Relaxed surfaces of HfSnS3 (P21/c)

Miller indices refer to the conventional cell with roughly a = 6.6 Å, b = 9.7 Å, c = 7.4 Å, beta = 106.2°. A slab's termination, or an adsorbate's site, needn't be the most stable one. Unless it was free, the lattice is the bulk crystal's, which may come from another functional.

A (100) slab (8 Hf, 24 S and 8 Sn atoms), relaxed in r2SCAN+rVV10:
40
Lattice="7.3768 0 0 0 9.693 0 0 0 26.8275" pbc="T T F"
Sn 3.697 2.045 7.752
Sn 0.008 2.802 7.752
S 0.022 5.288 8.541
S 3.685 5.279 8.529
S 3.71 9.251 8.541
S 7.373 9.26 8.529
S 1.85 2.408 9.52
S 5.538 2.439 9.52
Hf 1.949 4.913 10.211
Hf 5.456 4.97 10.201
Hf 1.768 9.569 10.201
Hf 5.637 9.627 10.211
S 1.851 7.249 11.112
S 5.54 7.291 11.112
S 0.021 0.479 11.889
S 3.676 0.461 11.909
S 3.709 4.367 11.889
S 7.364 4.385 11.909
Sn 0.018 6.761 13.093
Sn 3.706 7.778 13.093
Sn 1.809 1.915 13.735
Sn 5.497 2.932 13.735
S 1.806 5.326 14.938
S 5.528 5.308 14.918
S 1.84 9.232 14.918
S 5.495 9.214 14.938
S 3.664 2.444 15.715
S 7.352 2.402 15.715
Hf 3.747 0.124 16.626
Hf 7.255 0.066 16.617
Hf 0.059 4.723 16.626
Hf 3.567 4.78 16.617
S 3.666 7.285 17.307
S 7.354 7.254 17.307
S 1.805 0.442 18.287
S 5.519 0.433 18.299
S 1.83 4.414 18.299
S 5.494 4.405 18.287
Sn 5.507 6.891 19.075
Sn 1.819 7.648 19.075

A (210) slab (16 Hf, 48 S and 16 Sn atoms), relaxed in r2SCAN+rVV10 with the first 39 atoms held:
80
Lattice="7.3768 0 0 1.8615 20.4072 0 0 0 29.0179" pbc="T T F"
S 1.842 14.85 12.435
S 5.568 14.82 12.413
Hf 5.611 0.029 12.511
S 1.845 2.533 12.476
S 5.533 2.573 12.489
S 7.396 5.558 12.542
S 3.705 17.835 12.487
S 7.393 17.874 12.5
Hf 3.627 20.379 12.466
S 3.67 5.587 12.564
Sn 3.686 11.974 13.556
S 3.708 9.307 13.775
S 7.359 9.27 13.775
Sn 7.374 12.749 13.81
Hf 1.922 4.568 14.003
Hf 5.454 4.64 14.001
Sn 1.864 16.866 14.194
S 1.88 20.345 14.23
S 5.53 20.308 14.229
Sn 5.552 17.641 14.449
S 3.707 3.621 15.441
S 7.357 3.65 15.462
S 1.843 6.635 15.515
S 5.532 6.675 15.528
Hf 1.766 9.179 15.493
Hf 5.611 9.237 15.539
S 1.845 11.741 15.504
S 5.533 11.78 15.517
S 3.67 14.795 15.592
S 7.396 14.766 15.57
Sn 1.825 0.775 16.583
Sn 5.513 1.55 16.838
S 3.708 18.515 16.803
S 7.359 18.478 16.803
Hf 1.922 13.776 17.031
Hf 5.454 13.848 17.029
Sn 7.379 5.667 17.222
S 3.669 9.109 17.257
S 7.395 9.146 17.257
S 5.547 11.333 7.626
S 1.848 11.335 7.653
Sn 5.546 14.015 7.864
Sn 1.858 14.417 7.979
S 3.7 8.457 9.308
S 7.38 8.478 9.316
Hf 3.669 10.892 9.272
Hf 7.414 10.921 9.284
S 5.537 16.656 9.449
S 1.874 16.656 9.48
S 3.685 13.599 9.6
S 7.405 13.62 9.605
Sn 3.693 2.643 10.646
S 3.704 0.095 10.742
S 7.36 0.188 10.777
Sn 7.382 3.481 10.933
Hf 3.781 15.784 10.948
Hf 7.326 15.837 10.944
S 1.86 10.995 11.12
S 5.529 11.028 11.096
Sn 1.853 8.393 11.198
Sn 5.54 8.431 11.218
Sn 3.691 6.548 17.371
S 5.534 3.57 18.519
S 7.363 12.885 18.502
S 3.705 12.981 18.54
S 1.821 15.921 18.49
S 5.556 15.948 18.508
S 7.363 0.634 18.581
S 3.671 0.666 18.594
Hf 1.747 18.492 18.584
Hf 5.619 18.528 18.613
S 1.785 4.075 19.179
Hf 3.604 2.62 20.132
Hf 7.399 2.58 20.139
Sn 7.378 14.929 20.053
Sn 3.681 15.688 20.265
S 3.675 18.321 20.28
S 7.387 18.376 20.293
S 1.836 1.667 21.488
S 5.498 2.607 21.686

A (110) slab (8 Hf, 24 S and 8 Sn atoms), relaxed in r2SCAN+rVV10 with the first 12 atoms held:
40
Lattice="7.3768 0 0 1.8615 11.6012 0 0 0 25.8144" pbc="T T F"
Hf 1.922 4.014 11.819
Hf 5.454 4.085 11.836
S 3.708 8.649 12.836
S 7.359 8.613 12.826
S 3.707 2.725 12.96
S 7.357 2.748 12.988
Sn 3.686 11.281 13.32
Sn 5.513 0.361 13.768
S 1.843 5.616 13.818
S 5.532 5.65 13.841
Hf 1.766 8.077 14.461
Hf 5.611 8.12 14.52
S 3.688 0.569 7.449
S 7.361 0.604 7.487
S 3.695 8.962 8.315
S 7.384 8.99 8.336
Sn 3.685 3.084 8.357
Sn 7.369 3.332 8.516
Hf 3.676 11.308 8.933
Hf 7.407 11.345 8.965
S 1.831 2.248 9.95
S 5.533 2.271 9.966
Sn 1.848 8.377 10.127
Sn 5.544 8.407 10.147
S 7.387 5.227 10.608
S 3.672 5.263 10.573
S 1.866 10.93 10.731
S 5.524 10.962 10.716
Sn 7.344 4.114 15.229
S 1.845 10.589 15.162
S 5.529 10.628 15.183
Sn 3.681 5.086 15.587
S 5.537 1.881 15.906
S 3.675 7.623 16.141
S 7.39 7.612 16.117
S 1.775 2.141 16.587
Hf 7.397 0.439 17.169
Hf 3.592 0.489 17.18
S 3.696 10.853 18.276
S 5.491 0.014 18.644

A (120) slab (12 Hf, 36 S and 12 Sn atoms), relaxed in r2SCAN+rVV10:
60
Lattice="7.3768 0 0 -3.6539 16.0153 0 0 0 25.6357" pbc="T T F"
S 3.697 2.941 7.237
S 0.013 3.019 7.241
S 1.852 6.267 7.561
S 5.548 6.26 7.562
S 3.711 14.348 7.921
S 0.024 14.801 8.409
Hf 3.709 4.962 8.617
Sn 1.834 1.784 8.689
Sn 5.568 1.777 8.678
Hf 0.002 5.008 8.661
S 0.021 11.493 8.873
Hf -1.762 13.234 9.045
Hf 1.81 13.233 9.043
Sn 1.861 8.47 9.362
Sn -1.83 8.562 9.436
S 3.712 11.479 9.615
S 5.529 3.949 10.179
S 1.874 3.963 10.18
S 0.008 7.009 10.488
S 3.713 6.985 10.468
S 0.001 1.002 11.41
S 3.689 1.019 11.395
S -1.781 13.842 11.434
S 1.836 13.846 11.431
S -1.828 9.576 12.044
S 1.864 9.573 12.039
Sn 3.713 12.044 12.145
Sn 3.691 3.403 12.431
Hf 1.748 -0.001 12.817
Hf 5.629 0.001 12.818
Hf 0.032 8.03 12.844
Hf 3.691 7.986 12.792
Sn 0.032 12.612 13.204
Sn 0.01 3.971 13.49
S 1.859 6.443 13.597
S 5.551 6.44 13.592
S 1.887 2.169 14.205
S 5.504 2.173 14.202
S 0.034 14.996 14.241
S 3.722 15.013 14.226
S 3.715 9.007 15.148
S 0.01 9.031 15.167
S -1.806 12.067 15.457
S 1.849 12.052 15.456
S 0.011 4.537 16.021
Sn 5.553 7.453 16.2
Sn 1.862 7.546 16.274
Hf 1.913 2.783 16.592
Hf 5.485 2.781 16.591
S 3.702 4.522 16.762
Sn 1.889 14.232 16.946
Hf 3.721 11.007 16.974
Hf 0.014 11.053 17.019
Sn -1.845 14.239 16.958
S 3.699 1.214 17.227
S 0.012 1.668 17.715
S 1.871 9.749 18.074
S -1.825 9.755 18.073
S 3.71 12.996 18.395
S 0.026 13.074 18.399
